Relaxed structures from a DFT study of Al(C2H5)3 adsorbed on Al-terminated θ-CuAl2(001) precovered with 2.2 dmap per nm²

They can include metastable forms and reference structures, such as a clean host or a free molecule. Learned potentials proposed many of the starting structures, and made any amorphous part.

A slab (Al81C26Cu30H63N4O4), relaxed in rev-vdW-DF2 with the first 60 atoms held:
208
Lattice="13.5152 0 0 0 13.5152 0 0 0 27.5" pbc="T T F"
Al 2.275 0.068 6
Al 5.474 0.428 6
Al 13.447 2.275 6
Al 3.131 2.635 6
Al 7.681 2.771 6
Al 10.88 3.131 6
Al 5.338 4.978 6
Al 8.537 5.338 6
Al 13.087 5.474 6
Al 2.771 5.834 6
Al 10.744 7.681 6
Al 0.428 8.041 6
Al 4.978 8.177 6
Al 8.177 8.537 6
Al 2.635 10.384 6
Al 5.834 10.744 6
Al 10.384 10.88 6
Al 0.068 11.24 6
Al 8.041 13.087 6
Al 11.24 13.447 6
Cu 0 0 7.218
Cu 9.461 1.352 7.218
Cu 5.406 2.703 7.218
Cu 1.352 4.055 7.218
Cu 10.812 5.406 7.218
Cu 6.758 6.758 7.218
Cu 2.703 8.109 7.218
Cu 12.164 9.461 7.218
Cu 8.109 10.812 7.218
Cu 4.055 12.164 7.218
Al 3.987 0.924 8.435
Al 7.186 1.284 8.435
Al 11.736 1.419 8.435
Al 1.419 1.779 8.435
Al 9.393 3.627 8.435
Al 12.591 3.987 8.435
Al 3.627 4.122 8.435
Al 6.826 4.482 8.435
Al 1.284 6.33 8.435
Al 4.482 6.69 8.435
Al 9.033 6.826 8.435
Al 12.232 7.186 8.435
Al 6.69 9.033 8.435
Al 9.889 9.393 8.435
Al 0.924 9.529 8.435
Al 4.122 9.889 8.435
Al 12.096 11.736 8.435
Al 1.779 12.096 8.435
Al 6.33 12.232 8.435
Al 9.529 12.591 8.435
Cu 0 0 9.653
Cu 9.461 1.352 9.653
Cu 5.406 2.703 9.653
Cu 1.352 4.055 9.653
Cu 10.812 5.406 9.653
Cu 6.758 6.758 9.653
Cu 2.703 8.109 9.653
Cu 12.164 9.461 9.653
Cu 8.109 10.812 9.653
Cu 4.055 12.164 9.653
Al 3.088 2.595 10.748
Al 8.519 5.263 10.725
Al 2.578 10.42 10.724
Al 5.808 10.702 10.731
Al 10.419 10.936 10.705
Al 2.249 0.04 10.832
Al 5.537 0.427 10.783
Al 13.452 2.261 10.83
Al 7.681 2.705 10.832
Al 10.913 3.102 10.805
Al 5.29 4.988 10.76
Al 13.114 5.468 10.801
Al 2.724 5.84 10.82
Al 10.691 7.719 10.784
Al 0.451 8.017 10.779
Al 4.963 8.188 10.782
Al 8.199 8.562 10.832
Al 0.039 11.254 10.847
Al 8.074 13.101 10.844
Al 11.257 13.443 10.782
Cu 5.48 2.673 12.137
Cu 10.857 5.426 12.124
Cu 6.798 6.831 12.108
Cu 2.684 8.043 12.138
Cu 12.236 9.465 12.133
Cu 8.141 10.825 12.124
Cu 4.065 12.22 12.128
Cu 9.433 1.329 12.197
Cu 1.332 4.101 12.162
Cu 0.022 13.429 12.196
Al 12.428 7.148 12.823
Al 3.828 1.044 12.909
Al 1.08 9.743 12.93
Al 6.384 12.345 12.87
Al 9.393 3.688 13.017
Al 3.673 4.1 12.975
Al 6.89 4.556 12.983
Al 4.546 6.606 13.003
Al 9.065 6.842 12.985
Al 6.506 9.15 12.977
Al 10.014 9.549 13.04
Al 4.051 9.927 13.001
Al 9.856 12.479 12.983
Al 11.732 1.311 13.131
Al 12.544 3.815 13.068
Al 1.335 1.813 13.153
Al 1.925 12.216 13.392
Al 7.332 1.753 13.526
Al 1.786 6.163 13.523
Al 12.34 11.593 13.531
O 0.062 6.71 14.211
O 6.815 0.017 14.251
O 9.505 8.186 14.293
H 7.912 9.186 15.159
O 12.531 11.473 15.295
H 7.684 6.683 15.42
H 11.173 7.027 15.411
H 3.951 0.023 15.467
C 8.766 8.562 15.494
H 4.12 11.225 15.536
H 5.133 1.9 15.58
C 13.311 6.837 15.619
H 3.602 7.746 15.588
H 0.653 10.265 15.618
H 6.746 11.126 15.569
N 2.291 12.277 15.648
N 7.244 2.189 15.699
H 5.669 3.583 15.652
H 11.723 5.36 15.725
N 2.165 6.205 15.714
H 1.923 8.305 15.658
H 2.684 10.196 15.709
H 8.386 11.821 15.673
C 6.795 13.286 15.67
H 2.424 0.864 15.767
H 7.918 4.189 15.792
H 4.112 5.411 15.814
H 13.449 7.899 15.898
H 10.124 10.226 15.888
H 9.195 2.963 15.991
H 2.804 4.205 15.962
C 11.898 6.421 15.971
C 3.143 11.135 16.034
C 7.35 11.923 16.032
H 5.749 13.348 16.017
C 3.014 13.497 16.037
H 8.675 0.714 16.089
H 10.642 1.374 16.075
C 5.858 2.576 16.05
H 0.579 4.902 16.107
C 2.626 7.565 16.06
C 0.066 11.068 16.125
H 12 0.29 16.165
C 8.155 3.215 16.241
C 3.122 5.217 16.248
C 8.232 7.3 16.176
H 0.483 13.18 16.221
C 7.607 0.885 16.299
C 0.83 5.96 16.299
H 5.54 7.311 16.309
H 6.147 8.984 16.276
C 9.666 9.37 16.41
C 1.02 12.242 16.428
H 9.091 6.707 16.531
C 11.432 1.024 16.763
H 1.594 2.201 16.805
H 10.475 8.735 16.798
C 6.073 8.086 16.905
H 11.722 6.573 17.048
H 5.724 2.575 17.149
H 3.287 11.122 17.133
H 7.332 11.785 17.125
H 3.23 13.495 17.124
H 2.705 7.679 17.158
H 12.357 9.652 17.217
Al 12.545 2.578 17.282
H 8.041 3.268 17.339
N 7.385 7.617 17.325
H 9.086 9.739 17.268
H 7.462 0.908 17.396
H 3.171 5.292 17.352
H 0.844 6.128 17.393
C 13.027 10.495 17.43
H 1.304 12.239 17.5
C 0.982 2.5 17.667
H 10.013 4.815 17.663
H 6.71 5.619 17.723
H 10.217 12.94 17.677
H 5.465 8.33 17.79
H 1.311 3.521 17.928
C 10.802 0.313 17.977
H 12.447 11.261 17.97
H 0.326 10.143 18.085
C 7.236 6.473 18.212
H 12.486 4.874 18.4
H 10.126 0.978 18.541
C 11.845 3.98 18.511
H 8.221 6.125 18.549
C 10.379 4.393 18.612
H 0.876 0.555 18.715
H 11.566 13.475 18.689
H 9.734 3.532 18.849
C 1.251 1.578 18.875
H 2.327 1.492 19.111
H 6.651 6.767 19.096
H 10.203 5.151 19.396
H 12.169 3.55 19.485
H 0.758 1.958 19.785
